Relaxed structures: GaP0.375Sb0.625/InP on GaP0.375Sb0.625(110)

Each layer is strained to the substrate's lattice, and an alloy is one quasirandom cell.

Bulk GaP0.375Sb0.625, strained in its (110) plane (GaP0.375Sb0.625), relaxed in r2SCAN+rVV10:
{"group": "Pm", "cell": {"a": 8.285, "b": 8.282, "c": 11.712, "beta": 90.0}, "sites": [["Ga", "1a", 0.1248, 0, 0.7328], ["Ga", "1a", 0.1472, 0, 0.236], ["Ga", "1a", 0.6054, 0, 0.2417], ["Ga", "1a", 0.6218, 0, 0.7505], ["Ga", "1b", 0.1244, 0.5, 0.2501], ["Ga", "1b", 0.1461, 0.5, 0.7439], ["Ga", "1b", 0.6085, 0.5, 0.7602], ["Ga", "1b", 0.6251, 0.5, 0.2577], ["Ga", "2c", 0.3785, 0.2493, 0.5228], ["Ga", "2c", 0.3919, 0.2321, 0.9961], ["Ga", "2c", 0.8541, 0.2493, 0.9833], ["Ga", "2c", 0.8738, 0.2283, 0.5105], ["P", "1a", 0.3783, 0, 0.6321], ["P", "1a", 0.3826, 0, 0.1166], ["P", "1a", 0.87, 0, 0.6327], ["P", "1b", 0.3821, 0.5, 0.6323], ["P", "2c", 0.6173, 0.2452, 0.868], ["Sb", "1a", 0.8705, 0, 0.1185], ["Sb", "1b", 0.381, 0.5, 0.1196], ["Sb", "1b", 0.868, 0.5, 0.1183], ["Sb", "1b", 0.8727, 0.5, 0.6301], ["Sb", "2c", 0.1286, 0.2449, 0.8702], ["Sb", "2c", 0.1316, 0.2435, 0.3808], ["Sb", "2c", 0.6201, 0.2427, 0.3818]]}

A superlattice of the two layers (32 Ga, 32 In, 44 P and 20 Sb atoms), relaxed in r2SCAN:
128
Lattice="8.2816 0 0 0 11.712 0 0 0 33.2735" pbc="T T T"
Ga 0.164 5.826 0.944
Ga 3.977 5.826 0.944
Ga 0.003 0.309 1.132
Ga 4.138 0.309 1.132
P 2.07 4.4 1.123
Sb 6.211 4.428 1.138
Sb 2.07 10.44 1.143
Sb 6.211 10.439 1.092
P 0.04 1.649 3.128
P 4.1 1.649 3.128
Sb 0.067 7.344 3.07
Sb 4.074 7.344 3.07
Ga 6.211 8.799 3.101
Ga 2.07 3.039 3.165
Ga 6.211 2.906 3.29
Ga 2.07 8.992 3.309
Ga 0.145 0.148 5.001
Ga 3.996 0.148 5.001
P 6.211 4.417 5.144
Ga 0.003 5.707 5.1
Ga 4.137 5.707 5.1
Sb 6.211 10.408 5.129
P 2.07 10.453 5.145
P 2.07 4.426 5.156
Ga 6.211 3.112 7.099
Ga 2.07 9.059 7.09
Sb 0.04 1.623 7.187
Sb 4.101 1.623 7.187
Ga 2.07 3.232 7.241
Sb 0.052 7.365 7.162
Sb 4.089 7.365 7.162
Ga 6.211 8.895 7.268
P 2.07 4.415 9.34
Ga 0.181 5.847 9.302
Ga 3.96 5.847 9.302
Sb 6.211 4.449 9.361
Sb 2.07 10.426 9.384
Sb 6.211 10.425 9.402
Ga 0.005 0.301 9.461
Ga 4.136 0.301 9.461
P 0.04 1.664 11.408
P 4.101 1.664 11.408
Ga 2.07 3.039 11.39
Sb 0.065 7.339 11.419
Sb 4.076 7.339 11.419
Ga 6.211 8.79 11.427
Ga 6.211 2.923 11.549
Ga 2.07 8.99 11.592
Ga 0.14 0.165 13.26
Ga 4.001 0.165 13.259
P 2.07 4.405 13.417
Ga 0.002 5.69 13.427
Ga 4.139 5.69 13.427
Sb 6.211 10.435 13.432
P 2.07 10.47 13.433
P 6.211 4.399 13.459
Sb 0.021 1.598 15.444
Sb 4.119 1.598 15.444
Sb 0.03 7.397 15.438
Sb 4.111 7.397 15.438
Ga 2.07 9.049 15.397
Ga 6.211 3.137 15.471
Ga 2.07 3.175 15.477
Ga 6.211 8.925 15.584
P 6.211 4.317 17.533
P 2.07 10.131 17.518
P 2.07 4.31 17.561
P 6.211 10.13 17.607
In 0.009 5.782 17.701
In 4.132 5.782 17.701
In 0.003 11.606 17.654
In 4.138 11.606 17.654
In 2.07 2.814 19.643
In 6.211 2.83 19.627
In 2.07 8.681 19.642
P 4.145 1.351 19.729
P 8.278 1.351 19.729
In 6.211 8.685 19.708
P -0.001 7.221 19.772
P 4.141 7.221 19.772
P 6.211 4.268 21.748
P 2.07 10.138 21.75
P 2.07 4.261 21.763
In 0.003 5.738 21.832
In 4.137 5.738 21.832
P 6.211 10.143 21.798
In 0.002 11.614 21.823
In 4.139 11.614 21.823
In 6.211 2.822 23.85
In 2.07 8.682 23.849
P 0.002 1.354 23.91
P 4.139 1.354 23.91
In 2.07 2.827 23.874
P 0.003 7.202 23.907
P 4.138 7.202 23.907
In 6.211 8.675 23.879
P 6.211 4.269 25.948
P 2.07 10.14 25.943
P 2.07 4.261 25.987
In 0.002 5.742 25.993
In 4.138 5.742 25.993
P 6.211 10.142 25.961
In 0.001 11.612 26.004
In 4.14 11.612 26.004
In 6.211 2.809 28.033
In 2.07 8.685 28.027
In 6.211 8.696 28.046
P 4.145 1.327 28.119
P 8.277 1.327 28.119
In 2.07 2.798 28.08
P 4.143 7.218 28.065
P 8.279 7.218 28.065
P 6.211 4.294 30.092
In 0.006 5.754 30.143
In 4.134 5.754 30.143
P 2.07 10.122 30.13
P 2.07 4.283 30.152
P 6.211 10.11 30.162
In 0.004 11.594 30.239
In 4.137 11.594 30.239
In 6.211 2.825 32.155
In 6.211 8.626 32.234
In 2.07 8.683 32.216
P 0.02 1.403 32.308
P 4.12 1.403 32.308
In 2.07 2.909 32.293
P 0.031 7.157 32.271
P 4.11 7.157 32.271
